Relaxed point defects in RbCuZnS2 (I-4m2)

Each is one defect in a periodic cell, named by the atoms that it adds and removes. Nearby atoms may have rearranged, and its site needn't be the most stable one. Unless it was free, the lattice is the bulk crystal's, which may come from another functional.

P in place of one S atom (Cu12PRb12S23Zn12, atomic moments summing to 0.8 μB), loosely relaxed in r2SCAN+rVV10:
60
Lattice="7.7633 -7.7633 0 9.7041 1.9408 -6.801 9.7041 1.9408 6.801" pbc="T T T"
Rb 9.705 1.941 -6.789
S 15.512 -3.87 -4.813
S 11.663 -0.01 -4.812
Cu 17.458 -3.961 -3.352
Cu 9.705 -3.877 -3.405
Cu 13.611 -3.907 -3.405
Cu 21.322 -3.898 -3.413
Zn 11.669 -1.936 -3.433
Zn 15.506 -1.944 -3.434
Cu 5.852 0.017 -3.413
Cu 13.566 0.025 -3.405
Cu 9.716 0.078 -3.353
Zn 15.567 -5.821 -3.337
Zn 11.607 1.941 -3.338
S 17.468 -1.974 -2.061
S 9.706 -1.907 -2.061
S 9.679 -5.799 -2.017
S 13.531 -5.828 -2.025
S 5.827 -1.943 -2.022
S 13.587 -1.941 -2.026
S 21.346 -1.938 -2.022
P 9.705 1.94 -1.969
S 13.642 1.947 -2.025
S 17.495 1.918 -2.017
Rb 7.759 -3.871 -0.01
Rb 11.653 -3.868 -0.013
Rb 15.498 -3.879 0.014
Rb 19.434 -3.882 0.011
Rb 23.294 -3.888 0
Rb 3.88 0.007 0
Rb 7.74 0.002 0.012
Rb 11.677 -0.003 0.014
Rb 15.522 -0.013 -0.013
Rb 19.415 -0.01 -0.01
S 9.717 -5.813 1.988
S 13.593 -5.818 2.008
S 17.469 -5.821 2.03
S 5.83 -1.938 2.004
S 9.711 -1.932 2.004
S 13.588 -1.94 2.018
S 17.465 -1.949 2.004
S 21.346 -1.941 2.004
S 13.582 1.938 2.008
S 17.459 1.933 1.989
Cu 15.523 -5.832 3.411
Zn 9.718 -3.891 3.364
Zn 13.578 -3.889 3.398
Zn 17.447 -3.884 3.403
Zn 21.33 -3.883 3.389
Cu 15.531 -1.953 3.408
Cu 7.767 -1.946 3.396
Cu 11.644 -1.929 3.409
Zn 5.844 0.003 3.389
Zn 9.726 0.004 3.402
Zn 13.595 0.008 3.397
Zn 17.455 0.01 3.365
Cu 11.651 1.95 3.41
S 15.513 -3.894 4.795
S 11.66 0.013 4.795
Rb 13.587 -1.941 6.783
